Relaxed structures from a DFT study of a vacancy of S beside a vacancy of S across the layer in free-standing monolayer GeS (puckered)

They can include metastable forms and reference structures, such as a clean host or a free molecule. Learned potentials proposed many of the starting structures, and made any amorphous part.

A slab (Ge50S48, charge +1, net moment 1 μB), relaxed in HSE06:
98
Lattice="17.7165 0 0 0 23.2662 0 0 0 19" pbc="T T F"
Ge 0.151 23.153 7.929
Ge 3.462 23.212 8.097
Ge 7.004 0.105 8.173
Ge 10.619 0.136 8.202
Ge 14.234 0.155 8.215
Ge 6.95 4.68 8.189
Ge 10.624 4.669 8.22
Ge 3.247 4.968 8.239
Ge 3.548 18.54 8.208
Ge 17.691 18.507 8.171
Ge 7.082 18.61 8.238
Ge 10.629 18.643 8.236
Ge 14.178 18.589 8.211
Ge 14.341 4.699 8.326
Ge 7.092 9.242 8.267
Ge 10.662 9.169 8.283
Ge 14.22 9.157 8.331
Ge 17.698 9.227 8.346
Ge 3.486 9.261 8.328
Ge 3.547 13.899 8.278
Ge 7.108 13.887 8.28
Ge 10.641 13.869 8.284
Ge 14.151 13.88 8.29
Ge 17.698 13.894 8.286
S 1.774 21.497 8.274
S 4.994 3.184 8.424
S 8.778 3.077 8.462
S 12.502 3.095 8.51
S 1.769 16.938 8.535
S 15.908 16.939 8.546
S 5.26 21.713 8.5
S 8.82 21.807 8.511
S 12.45 21.823 8.506
S 16.03 21.818 8.516
S 16.335 3.084 8.583
S 12.446 7.532 8.606
S 5.282 7.644 8.561
S 8.85 7.589 8.562
S 1.766 12.296 8.607
S 5.326 12.287 8.595
S 8.871 12.262 8.605
S 12.398 12.252 8.62
S 15.928 12.284 8.618
S 5.333 16.973 8.577
S 8.867 17.035 8.588
S 12.392 17.034 8.589
S 15.992 7.545 8.674
S 1.739 7.634 8.743
Ge 0.827 3.822 9.147
Ge 0.867 1.425 9.922
S 3.089 0.763 10.371
S 6.865 0.871 10.442
S 17.704 19.303 10.445
S 10.597 0.837 10.497
S 14.282 0.836 10.532
S 7.016 5.28 10.518
S 3.513 19.345 10.489
S 7.07 19.424 10.507
S 14.204 19.441 10.479
S 10.635 19.478 10.496
S 14.25 5.229 10.645
S 10.619 5.261 10.551
S 3.476 5.378 10.562
S 7.086 9.924 10.566
S 10.638 9.876 10.573
S 14.181 9.911 10.609
S 3.549 9.99 10.609
S 17.708 9.988 10.62
S 3.548 14.642 10.564
S 7.104 14.647 10.564
S 14.15 14.646 10.573
S 17.704 14.644 10.57
S 10.631 14.658 10.561
Ge 1.73 20.937 10.635
Ge 4.976 2.442 10.687
Ge 16.134 2.311 10.823
Ge 8.733 2.418 10.77
Ge 12.406 2.426 10.816
Ge 1.768 16.252 10.847
Ge 5.265 20.983 10.804
Ge 16.015 20.963 10.802
Ge 8.834 21.062 10.801
Ge 12.429 21.064 10.793
S 0.143 5.228 10.9
Ge 8.828 6.873 10.854
Ge 12.411 6.852 10.9
Ge 5.316 6.951 10.851
Ge 8.878 11.51 10.887
Ge 12.394 11.508 10.904
Ge 1.769 11.607 10.906
Ge 5.343 11.581 10.888
Ge 15.917 11.574 10.913
Ge 5.327 16.249 10.871
Ge 8.865 16.268 10.874
Ge 12.393 16.267 10.879
Ge 15.925 16.253 10.855
Ge 16.014 6.838 10.956
Ge 1.784 6.989 11.071

A slab (Ge50S48), relaxed in HSE06:
98
Lattice="17.7165 0 0 0 23.2662 0 0 0 19" pbc="T T F"
Ge 3.488 4.069 7.776
Ge 7.164 4.471 8.07
Ge 3.49 9.173 8.168
Ge 7.084 9.194 8.177
Ge 10.661 9.177 8.232
Ge 14.197 0.062 8.3
S 5.421 2.819 8.336
Ge 10.693 4.514 8.294
Ge 14.202 9.155 8.278
Ge 17.686 9.177 8.26
Ge 0.006 13.901 8.307
Ge 3.553 13.915 8.308
Ge 7.107 13.922 8.296
Ge 10.652 13.912 8.293
Ge 14.192 13.895 8.296
Ge 14.246 18.627 8.3
Ge 10.621 23.209 8.347
Ge 14.268 4.499 8.435
S 5.295 7.581 8.389
Ge 0.072 18.588 8.369
Ge 3.55 18.594 8.445
Ge 7.097 18.634 8.425
Ge 10.664 18.647 8.38
S 16.184 21.955 8.419
Ge 3.47 23.246 8.405
Ge 7.046 23.176 8.398
S 8.93 2.892 8.542
S 1.722 7.566 8.508
S 8.864 7.581 8.485
S 15.954 7.546 8.633
S 12.42 7.559 8.583
S 1.781 12.297 8.577
S 5.333 12.307 8.56
S 8.876 12.304 8.576
S 12.413 12.291 8.583
S 15.957 12.284 8.594
S 12.462 17.048 8.649
S 15.996 17.005 8.644
S 12.452 21.638 8.589
S 12.468 2.925 8.692
Ge 0.133 4.309 8.696
S 1.804 16.953 8.686
S 5.328 17.002 8.688
S 8.882 17.029 8.667
S 8.858 21.591 8.723
S 16.002 2.844 8.806
S 5.246 21.625 8.839
Ge 1.825 2.382 8.881
S 1.671 21.802 9.038
Ge 0.112 0.3 9.236
S 3.452 5.022 10.047
S 7.056 5.197 10.354
S 3.177 1.192 10.465
S 0.013 9.919 10.55
S 3.553 9.897 10.465
S 7.079 9.887 10.479
S 10.627 9.906 10.521
S 7.014 0.737 10.636
S 10.653 0.653 10.645
S 10.605 5.277 10.568
Ge 5.163 6.661 10.592
S 14.174 9.93 10.557
S 0.007 14.597 10.611
S 3.566 14.592 10.619
S 7.117 14.621 10.597
S 10.669 14.649 10.585
S 14.196 14.622 10.587
S 14.315 19.486 10.551
S 14.259 0.555 10.66
Ge 5.235 2.492 10.702
S 14.182 5.285 10.692
S 0.003 19.333 10.661
S 7.113 19.285 10.741
S 10.705 19.329 10.674
Ge 16.073 21.108 10.733
S 17.702 5.289 10.833
Ge 1.911 6.735 10.759
Ge 8.782 6.854 10.768
Ge 1.804 11.505 10.848
Ge 5.315 11.493 10.821
Ge 8.842 11.495 10.84
S 3.557 19.239 10.768
Ge 16.317 1.782 10.926
Ge 8.854 2.287 10.875
Ge 12.381 6.887 10.891
Ge 12.394 11.524 10.86
Ge 15.959 11.526 10.877
Ge 8.886 16.237 10.932
Ge 12.445 16.243 10.917
Ge 15.969 16.22 10.923
Ge 12.464 21.002 10.891
Ge 12.477 2.217 10.981
Ge 15.936 6.938 10.96
Ge 1.788 16.181 10.96
Ge 5.336 16.201 10.957
Ge 8.902 20.906 11.014
Ge 5.326 20.864 11.099
Ge 1.804 20.802 11.224

A slab (Ge50S48), relaxed in HSE06:
98
Lattice="17.7165 0 0 0 23.2662 0 0 0 19" pbc="T T F"
Ge 0.133 23.112 7.786
Ge 17.687 18.501 8.203
Ge 3.416 23.248 8.236
Ge 7.009 0.098 8.279
Ge 10.642 0.09 8.299
Ge 14.274 0.061 8.288
Ge 6.932 4.595 8.35
Ge 3.552 18.543 8.25
Ge 7.079 18.598 8.3
Ge 10.62 18.627 8.307
Ge 14.17 18.583 8.271
S 1.785 21.467 8.262
Ge 10.667 4.601 8.38
Ge 3.209 4.893 8.367
Ge 7.104 9.22 8.436
Ge 10.662 9.162 8.442
Ge 3.555 13.885 8.38
Ge 7.108 13.876 8.395
Ge 10.642 13.86 8.397
Ge 14.155 13.871 8.393
Ge 17.707 13.884 8.381
Ge 14.394 4.638 8.461
Ge 14.237 9.141 8.48
Ge 0 9.193 8.485
Ge 3.5 9.219 8.479
S 5.256 21.723 8.545
S 8.798 3.023 8.609
S 4.982 3.102 8.579
S 1.778 16.928 8.566
S 15.901 16.918 8.581
S 5.333 16.961 8.636
S 8.859 17.009 8.646
S 12.384 17.012 8.641
S 12.441 21.744 8.556
S 16.038 21.711 8.551
S 8.822 21.774 8.572
S 12.539 3.04 8.658
S 16.338 3.059 8.731
S 5.306 7.626 8.733
S 8.861 7.573 8.728
S 12.402 12.245 8.739
S 1.775 12.288 8.72
S 5.331 12.274 8.718
S 8.873 12.258 8.733
S 15.935 12.279 8.73
S 12.447 7.542 8.755
S 16.006 7.533 8.824
S 1.753 7.603 8.89
Ge 0.877 3.675 9.258
Ge 0.705 1.29 9.918
S 3.035 0.661 10.503
S 17.708 19.261 10.464
S 3.501 19.361 10.515
S 14.199 19.393 10.536
S 10.63 0.748 10.6
S 14.326 0.697 10.594
S 6.881 0.794 10.563
S 3.548 14.661 10.648
S 17.71 14.671 10.644
S 7.059 19.408 10.558
S 10.624 19.433 10.563
Ge 1.698 20.956 10.604
S 7.03 5.226 10.668
S 10.645 5.223 10.699
S 3.491 5.333 10.689
S 7.096 9.938 10.725
S 10.644 9.894 10.725
S 3.555 9.988 10.748
S 7.1 14.66 10.664
S 10.631 14.671 10.658
S 14.154 14.664 10.658
Ge 4.914 2.308 10.824
S 14.256 5.225 10.775
S 14.193 9.922 10.751
S 0.003 9.99 10.75
Ge 16.019 20.942 10.821
Ge 5.256 20.994 10.831
Ge 12.432 21.025 10.839
Ge 8.765 2.324 10.9
Ge 12.515 2.276 10.942
Ge 1.771 16.29 10.883
Ge 5.323 16.274 10.931
Ge 8.862 16.289 10.937
Ge 12.395 16.292 10.935
Ge 15.929 16.288 10.893
Ge 8.832 21.034 10.852
Ge 16.188 2.262 11.018
S 0.166 5.162 11.009
Ge 8.844 6.811 11.005
Ge 12.434 6.829 11.041
Ge 5.323 6.89 11.007
Ge 8.884 11.529 11.02
Ge 12.406 11.521 11.027
Ge 1.777 11.608 11.021
Ge 5.342 11.584 11.013
Ge 15.934 11.58 11.027
Ge 16.052 6.773 11.105
Ge 1.783 6.908 11.214

A slab (Ge50S48, charge -1, net moment 1 μB), relaxed in HSE06:
98
Lattice="17.7165 0 0 0 23.2662 0 0 0 19" pbc="T T F"
Ge 17.599 22.958 7.563
Ge 10.514 0.001 8.038
Ge 17.684 18.514 7.984
Ge 7.009 18.555 8.034
Ge 10.545 18.593 8.046
Ge 14.096 18.61 8.042
S 15.82 21.396 8.021
Ge 6.927 0.098 8.131
Ge 3.488 18.546 8.054
Ge 14.103 23.183 8.064
Ge 3.29 0.094 8.217
Ge 3.546 13.87 8.188
Ge 7.104 13.867 8.181
Ge 10.642 13.873 8.185
Ge 14.156 13.874 8.178
Ge 17.699 13.876 8.181
S 12.254 21.592 8.207
S 1.754 16.895 8.337
S 15.868 16.96 8.328
S 1.682 21.559 8.315
S 8.687 21.701 8.299
Ge 10.768 4.54 8.363
Ge 6.954 4.613 8.384
Ge 10.736 9.093 8.357
Ge 14.273 9.087 8.388
Ge 0.035 9.176 8.433
Ge 3.556 9.22 8.412
Ge 7.165 9.193 8.36
S 5.258 16.935 8.388
S 8.782 16.953 8.365
S 12.327 16.992 8.391
S 5.132 21.775 8.364
S 1.765 12.281 8.55
S 5.333 12.265 8.53
S 8.882 12.267 8.534
S 12.403 12.264 8.543
S 8.83 3.034 8.564
S 12.627 2.965 8.625
Ge 14.607 4.451 8.553
Ge 3.208 4.83 8.556
S 15.931 12.282 8.551
S 5.051 3.123 8.709
S 16.802 3.069 8.738
S 8.925 7.548 8.698
S 12.512 7.483 8.734
S 5.366 7.644 8.732
S 16.045 7.52 8.808
S 1.809 7.641 8.895
Ge 17.312 0.982 9.721
Ge 1.122 3.656 9.781
S 17.643 19.223 10.244
S 3.451 19.317 10.332
S 6.972 19.35 10.283
S 10.525 19.361 10.289
S 14.12 19.408 10.305
Ge 15.944 20.997 10.35
S 14.212 0.328 10.355
S 10.565 0.568 10.355
S 3.525 14.659 10.446
S 7.072 14.667 10.438
S 10.6 14.698 10.436
S 14.133 14.709 10.421
S 17.676 14.701 10.427
S 3.32 0.629 10.545
S 6.955 0.678 10.451
Ge 12.326 21.042 10.531
S 7.144 10.014 10.613
S 10.681 9.951 10.597
S 14.207 9.983 10.621
Ge 15.899 16.34 10.64
Ge 1.622 20.871 10.594
Ge 5.2 20.959 10.625
Ge 8.752 20.961 10.581
S 10.723 5.167 10.68
S 7.12 5.268 10.695
S 0.011 10.059 10.667
S 3.588 10.077 10.653
Ge 1.747 16.304 10.651
Ge 5.292 16.281 10.69
Ge 8.823 16.316 10.668
Ge 12.359 16.33 10.682
Ge 12.572 1.929 10.811
Ge 8.831 2.185 10.798
S 14.364 5.154 10.814
S 3.599 5.474 10.836
Ge 8.93 11.601 10.839
Ge 12.428 11.585 10.846
Ge 5.383 11.666 10.846
Ge 5.107 2.213 10.915
Ge 15.931 11.648 10.867
Ge 1.788 11.682 10.871
Ge 12.522 6.735 11.022
Ge 8.955 6.799 10.983
Ge 5.45 6.982 11.034
Ge 16.038 6.863 11.128
S 0.236 5.414 11.172
Ge 1.899 7.109 11.266
Ge 1.316 1.75 11.437

A slab (Ge50S48, charge -1, net moment 1 μB), relaxed in HSE06:
98
Lattice="17.7165 0 0 0 23.2662 0 0 0 19" pbc="T T F"
Ge 14.173 22.801 7.919
Ge 3.548 4.254 7.997
Ge 3.531 0.074 8.248
Ge 7.205 4.598 8.196
S 15.848 21.202 8.196
Ge 10.608 23.06 8.215
Ge 10.71 4.614 8.32
Ge 0.042 18.573 8.284
Ge 7.072 23.172 8.315
Ge 0.233 0.578 8.426
S 5.488 2.954 8.425
Ge 14.242 4.697 8.413
Ge 3.509 9.243 8.416
Ge 7.089 9.284 8.429
Ge 17.707 13.926 8.448
Ge 10.569 18.514 8.433
Ge 3.524 18.552 8.379
Ge 14.136 18.642 8.36
S 8.966 2.98 8.532
S 12.502 3.035 8.539
Ge 17.714 9.25 8.47
Ge 10.663 9.296 8.46
Ge 14.212 9.257 8.479
Ge 3.535 13.908 8.475
Ge 7.061 13.914 8.497
Ge 10.606 13.95 8.516
Ge 14.168 13.951 8.467
Ge 7.05 18.557 8.47
S 12.283 21.377 8.505
S 16.004 3.084 8.588
S 5.317 7.661 8.631
S 15.947 17.024 8.632
Ge 0.231 4.412 8.698
S 1.745 7.636 8.725
S 8.886 7.689 8.693
S 1.795 16.919 8.682
S 12.349 16.937 8.739
S 8.805 21.529 8.65
S 5.275 21.634 8.689
S 1.651 21.941 8.658
S 15.964 7.633 8.787
S 12.424 7.675 8.758
S 1.756 12.312 8.766
S 5.301 12.29 8.774
S 8.841 12.317 8.794
S 12.394 12.347 8.791
S 15.935 12.331 8.78
S 8.784 16.916 8.791
S 5.275 16.96 8.774
Ge 1.954 2.448 8.886
S 14.299 0.421 10.169
S 3.527 5.117 10.305
S 3.316 1.139 10.403
Ge 16.412 1.586 10.398
S 10.722 0.615 10.469
S 7.123 5.247 10.511
S 0.021 19.358 10.53
Ge 15.943 21.005 10.506
S 7.094 0.704 10.564
S 10.656 5.277 10.637
S 3.461 19.402 10.63
Ge 12.641 2.08 10.731
S 14.19 5.295 10.739
S 3.534 9.944 10.719
S 7.075 9.938 10.739
S 14.184 14.72 10.732
S 17.696 14.698 10.714
S 7.026 19.316 10.745
S 10.579 19.266 10.71
S 14.167 19.311 10.652
Ge 8.95 2.237 10.818
Ge 5.325 2.422 10.755
Ge 5.242 6.722 10.832
S -0.001 9.975 10.763
S 10.634 9.988 10.759
S 14.179 9.996 10.766
S 3.514 14.628 10.762
S 7.035 14.624 10.79
S 10.601 14.642 10.804
S 0.006 5.283 10.882
Ge 8.856 6.858 10.944
Ge 15.947 16.36 10.939
Ge 12.373 20.903 10.851
Ge 1.7 21.023 10.898
Ge 1.904 6.762 10.964
Ge 12.406 6.881 11.031
Ge 1.782 11.564 11.049
Ge 1.764 16.287 10.981
Ge 12.373 16.304 11.019
Ge 8.832 20.908 10.965
Ge 5.264 20.966 10.958
Ge 15.951 6.915 11.081
Ge 5.3 11.541 11.05
Ge 8.832 11.563 11.068
Ge 12.404 11.602 11.068
Ge 15.954 11.599 11.065
Ge 5.27 16.239 11.066
Ge 8.812 16.24 11.08

A slab (Ge50S48, charge -2), relaxed in HSE06:
98
Lattice="17.7165 0 0 0 23.2662 0 0 0 19" pbc="T T F"
Ge 3.515 4.173 7.996
Ge 14.17 22.828 7.954
Ge 0.116 0.504 8.068
Ge 3.429 0.142 8.189
Ge 7.187 4.533 8.197
Ge 0.055 18.6 8.233
S 15.829 21.179 8.152
Ge 10.606 23.027 8.229
Ge 10.725 4.54 8.302
Ge 14.271 4.591 8.329
Ge 3.548 18.59 8.343
Ge 14.153 18.672 8.34
Ge 7.062 23.106 8.298
S 5.475 2.904 8.445
Ge 0.009 9.234 8.409
Ge 3.522 9.225 8.374
Ge 14.221 9.244 8.43
Ge 7.1 9.262 8.4
Ge 10.671 9.275 8.427
Ge 0.006 13.942 8.401
Ge 3.551 13.926 8.435
Ge 14.182 13.967 8.434
Ge 10.593 18.505 8.425
S 8.963 2.931 8.536
S 12.507 2.964 8.533
S 16.014 2.985 8.473
Ge 7.075 13.931 8.475
Ge 10.62 13.969 8.498
Ge 7.077 18.573 8.465
S 12.292 21.358 8.502
S 1.645 21.89 8.493
Ge 0.199 4.37 8.56
S 5.329 7.648 8.606
S 1.813 16.938 8.62
S 15.959 17.038 8.581
S 8.824 21.481 8.649
S 5.3 21.574 8.633
S 1.758 7.628 8.672
S 15.972 7.631 8.727
S 8.895 7.67 8.668
S 12.434 7.663 8.714
S 1.772 12.326 8.713
S 5.316 12.302 8.735
S 15.949 12.343 8.726
S 12.408 12.36 8.75
S 12.37 16.924 8.712
S 5.294 16.973 8.734
Ge 1.879 2.365 8.786
S 8.854 12.33 8.761
S 8.807 16.902 8.764
S 14.352 0.386 10.187
Ge 16.63 1.537 10.276
S 3.53 5.107 10.283
S 3.268 1.085 10.396
S 10.727 0.57 10.478
S 7.125 5.226 10.5
S 0.054 19.377 10.465
Ge 15.976 21.021 10.454
S 7.088 0.641 10.553
S 10.672 5.25 10.607
S 14.192 19.301 10.635
S 3.466 19.416 10.581
Ge 12.694 2.007 10.733
S 14.219 5.255 10.654
S 3.542 9.949 10.671
S 7.087 9.943 10.701
S 0.011 9.979 10.699
S 10.649 9.992 10.72
S 14.194 10 10.713
S 3.523 14.646 10.714
S 14.211 14.724 10.697
S 17.714 14.715 10.659
S 10.608 19.232 10.702
S 7.054 19.269 10.743
Ge 1.717 21.107 10.737
Ge 8.938 2.172 10.816
Ge 5.276 2.33 10.764
S 0.009 5.243 10.781
Ge 5.238 6.7 10.809
S 7.043 14.634 10.763
S 10.62 14.636 10.785
Ge 12.398 20.889 10.839
Ge 1.88 6.723 10.912
Ge 8.869 6.824 10.915
Ge 1.777 16.319 10.911
Ge 15.967 16.381 10.88
Ge 5.288 20.966 10.885
Ge 12.446 6.832 10.976
Ge 15.976 6.863 11.015
Ge 5.307 11.544 11.003
Ge 1.789 11.568 10.989
Ge 8.846 11.565 11.026
Ge 12.422 11.604 11.019
Ge 15.97 11.6 11.003
Ge 8.83 16.247 11.046
Ge 5.279 16.263 11.015
Ge 12.396 16.308 10.984
Ge 8.851 20.866 10.957

A slab (Ge50S48, charge -2), relaxed in HSE06:
98
Lattice="17.7165 0 0 0 23.2662 0 0 0 19" pbc="T T F"
Ge 14.207 22.802 7.849
Ge -0.001 4.474 7.962
S 15.817 3.046 8.142
Ge 14.094 4.657 8.091
S 15.867 21.194 8.149
Ge 0.007 9.248 8.236
Ge 0.063 18.65 8.229
Ge 14.163 18.638 8.221
Ge 10.637 23.03 8.171
Ge 3.599 4.17 8.254
Ge 10.586 4.561 8.255
Ge 3.538 9.223 8.276
Ge 7.053 9.244 8.323
Ge 10.601 9.295 8.311
Ge 14.166 9.298 8.273
Ge 0.012 13.959 8.28
Ge 3.541 13.953 8.341
Ge 10.592 13.985 8.348
Ge 14.173 13.974 8.28
Ge 10.598 18.492 8.283
Ge 0.179 0.713 8.402
S 12.382 2.998 8.398
Ge 7.044 4.43 8.352
Ge 7.041 13.955 8.355
Ge 7.067 18.627 8.387
Ge 3.521 18.7 8.368
S 12.324 21.363 8.431
Ge 7.12 23.156 8.357
S 1.764 7.633 8.511
S 15.926 7.685 8.522
S 12.378 16.897 8.547
S 15.985 17.039 8.478
S 8.895 2.921 8.625
S 5.302 7.621 8.587
S 8.848 7.671 8.609
S 12.384 7.709 8.577
S 1.771 12.341 8.594
S 5.291 12.322 8.634
S 8.818 12.354 8.629
S 12.387 12.375 8.592
S 15.95 12.355 8.568
S 8.792 16.917 8.617
S 1.821 17.004 8.599
S 8.863 21.477 8.582
S 5.299 21.663 8.619
Ge 3.477 0.29 8.711
Ge 1.62 2.642 8.741
S 5.257 17.059 8.679
S 5.429 2.765 8.812
S 1.605 22.066 8.784
S 14.339 0.479 10.058
Ge 16.296 1.944 10.203
S 17.68 5.183 10.316
S 10.802 0.557 10.431
S 3.498 5.177 10.445
S 14.172 5.273 10.427
S 10.649 5.308 10.547
S 17.707 9.976 10.532
S 14.203 14.704 10.548
S 17.711 14.706 10.549
S 14.174 19.223 10.527
S 0.005 19.349 10.49
Ge 15.919 20.965 10.454
Ge 12.664 2.085 10.608
S 7.091 5.298 10.6
S 3.514 9.958 10.57
S 7.063 9.977 10.61
S 10.621 10.034 10.595
S 14.171 10.025 10.562
S 10.605 14.647 10.634
S 3.519 14.661 10.625
S 7.03 14.668 10.64
S 10.634 19.17 10.574
S 3.459 19.505 10.624
S 7.283 0.513 10.671
S 7.072 19.29 10.656
Ge 1.713 6.731 10.751
Ge 5.226 6.806 10.845
Ge 15.983 6.808 10.765
Ge 12.444 6.88 10.839
Ge 15.962 11.607 10.845
Ge 12.395 16.298 10.829
Ge 15.957 16.358 10.774
Ge 12.396 20.816 10.757
Ge 9.028 2.121 10.888
Ge 8.864 6.894 10.885
Ge 1.753 11.568 10.866
Ge 5.274 11.563 10.905
Ge 8.822 11.609 10.903
Ge 12.407 11.64 10.869
Ge 1.764 16.31 10.865
Ge 5.27 16.288 10.941
Ge 8.827 16.275 10.902
Ge 8.891 20.826 10.883
Ge 1.65 21.077 10.95
Ge 5.304 21.077 10.89
S 3.677 0.575 11.002
Ge 5.43 2.063 11.151

A slab (Ge50S48, charge +2), relaxed in rev-vdW-DF2:
98
Lattice="18.3517 0 0 0 21.881 0 0 0 19" pbc="T T F"
Ge 3.608 21.781 7.922
Ge 7.28 0.087 8.129
Ge 10.998 0.142 8.227
Ge 7.402 4.528 8.235
Ge 3.686 17.39 8.206
Ge 18.325 17.381 8.2
Ge 7.346 17.515 8.215
Ge 14.698 17.494 8.249
Ge 14.705 0.304 8.35
S 5.416 3.047 8.314
Ge 11.015 4.452 8.304
Ge 3.788 4.9 8.264
Ge 3.586 8.817 8.335
Ge 7.372 8.761 8.326
Ge 11.02 13.031 8.308
Ge 3.673 13.095 8.292
Ge 7.396 13.059 8.287
Ge 14.648 13.092 8.344
Ge 18.315 13.097 8.324
Ge 11.029 17.588 8.251
S 1.83 20.078 8.282
Ge 14.79 4.478 8.434
Ge 11.101 8.696 8.398
Ge 14.738 8.669 8.411
Ge 18.29 8.797 8.422
S 5.432 20.282 8.393
S 9.136 20.368 8.428
Ge 0.214 21.775 8.367
S 9.16 2.811 8.486
S 12.894 2.835 8.54
S 5.402 7.042 8.496
S 1.822 15.778 8.494
S 5.544 15.807 8.496
S 16.476 15.793 8.543
S 9.21 15.947 8.541
S 12.946 20.469 8.503
S 16.642 20.52 8.534
S 16.781 2.8 8.635
S 9.201 7.12 8.559
S 9.205 11.342 8.582
S 12.836 11.42 8.633
S 1.819 11.459 8.586
S 5.541 11.465 8.558
S 16.477 11.471 8.638
S 12.849 15.931 8.571
S 12.94 6.961 8.669
S 16.553 7.037 8.718
S 1.772 7.197 8.687
Ge 0.604 3.878 8.963
Ge 1.043 1.511 10.104
S 3.292 0.788 10.199
S 7.127 0.683 10.467
S 10.934 0.617 10.601
Ge 5.268 2.39 10.629
S 3.578 4.945 10.641
S 7.295 4.932 10.639
S 7.399 13.671 10.631
S 10.999 13.683 10.649
S 0.009 18.034 10.554
S 3.666 18.005 10.563
S 7.297 18.167 10.56
S 14.752 18.204 10.591
S 11.024 18.252 10.587
S 14.689 0.793 10.741
S 10.976 4.916 10.706
S 7.307 9.195 10.684
S 3.691 9.341 10.695
S 3.695 13.659 10.65
S 14.636 13.685 10.702
S 18.339 13.661 10.684
Ge 1.855 19.644 10.713
Ge 9.028 2.234 10.837
S 11.044 9.178 10.767
S 14.682 9.275 10.761
S 18.332 9.341 10.781
Ge 5.441 19.738 10.779
Ge 9.134 19.847 10.801
Ge 12.704 2.309 10.908
S 14.811 4.733 10.854
Ge 5.475 6.571 10.901
Ge 9.135 6.588 10.937
Ge 5.526 10.954 10.928
Ge 1.843 15.293 10.884
Ge 5.545 15.3 10.87
Ge 9.192 15.342 10.9
Ge 12.818 15.331 10.933
Ge 16.495 15.304 10.923
Ge 16.62 19.727 10.895
Ge 12.875 19.858 10.854
Ge 16.367 2.513 10.954
S 0.097 4.992 11.01
Ge 12.825 6.483 11.013
Ge 9.186 10.822 10.95
Ge 12.854 10.899 11.003
Ge 1.837 10.99 10.964
Ge 16.482 10.967 11.016
Ge 16.568 6.559 11.078
Ge 1.869 6.702 11.066

A slab (Ge50S48, charge +1, net moment 1 μB), relaxed in rev-vdW-DF2:
98
Lattice="18.3517 0 0 0 21.881 0 0 0 19" pbc="T T F"
Ge 0.127 21.706 7.885
Ge 3.571 21.837 8.045
Ge 7.285 0.113 8.232
Ge 3.688 17.426 8.222
Ge 18.326 17.385 8.198
S 1.839 20.063 8.219
Ge 11.033 0.114 8.311
Ge 14.765 0.12 8.33
Ge 3.689 13.093 8.333
Ge 7.369 13.07 8.345
Ge 7.333 17.538 8.286
Ge 14.677 17.502 8.299
Ge 11.004 17.588 8.321
S 5.402 2.993 8.421
Ge 11.075 4.398 8.394
Ge 7.403 4.474 8.352
Ge 3.771 4.84 8.363
Ge 7.377 8.699 8.401
Ge 11.086 8.694 8.439
Ge 14.724 8.701 8.45
Ge 3.589 8.773 8.412
Ge 10.995 13.052 8.363
Ge 14.638 13.109 8.374
Ge 18.328 13.109 8.352
Ge 14.808 4.445 8.473
Ge 18.302 8.793 8.454
S 1.844 15.786 8.49
S 16.464 15.788 8.534
S 5.429 20.328 8.458
S 16.616 20.331 8.521
S 9.142 20.377 8.501
S 12.92 20.368 8.537
S 9.188 2.774 8.56
S 12.954 2.777 8.61
S 16.754 2.77 8.622
S 5.405 6.996 8.573
S 9.204 7.07 8.64
S 5.536 11.447 8.61
S 9.174 11.375 8.622
S 1.833 11.468 8.611
S 16.478 11.489 8.65
S 5.541 15.836 8.55
S 9.18 15.943 8.59
S 12.82 15.923 8.605
S 12.912 7.02 8.707
S 16.549 7.079 8.732
S 1.77 7.169 8.742
S 12.819 11.436 8.657
Ge 0.576 3.852 8.876
Ge 0.896 1.434 9.804
S 3.185 0.737 10.324
S 0.017 17.985 10.537
S 7.15 0.671 10.572
S 3.63 18.074 10.569
S 14.74 18.145 10.649
S 7.281 18.19 10.625
Ge 1.792 19.697 10.629
S 11.012 0.594 10.68
S 14.818 0.603 10.711
Ge 5.204 2.306 10.729
S 3.577 4.912 10.734
S 7.309 4.885 10.746
S 7.307 9.179 10.744
S 3.695 13.671 10.682
S 7.371 13.683 10.69
S 10.978 13.685 10.704
S 14.633 13.697 10.727
S 18.349 13.684 10.702
S 10.999 18.22 10.658
S 14.772 4.833 10.848
S 11.028 4.864 10.775
S 11.02 9.22 10.796
S 3.683 9.323 10.76
S 14.68 9.301 10.8
S 18.334 9.366 10.806
Ge 5.42 19.777 10.826
Ge 16.761 2.11 10.901
Ge 9.092 2.212 10.909
Ge 1.849 15.325 10.878
Ge 5.528 15.318 10.913
Ge 9.169 15.349 10.943
Ge 16.498 15.331 10.911
Ge 16.624 19.691 10.87
Ge 9.132 19.845 10.865
Ge 12.88 19.815 10.895
Ge 12.897 2.209 10.961
S 0.058 4.924 10.98
Ge 5.479 6.533 10.975
Ge 9.188 6.519 11.01
Ge 9.169 10.838 10.985
Ge 5.525 10.93 10.973
Ge 12.84 10.92 11.023
Ge 1.839 10.996 10.986
Ge 16.485 10.99 11.026
Ge 12.807 15.338 10.959
Ge 12.893 6.479 11.066
Ge 16.564 6.543 11.089
Ge 1.813 6.626 11.115
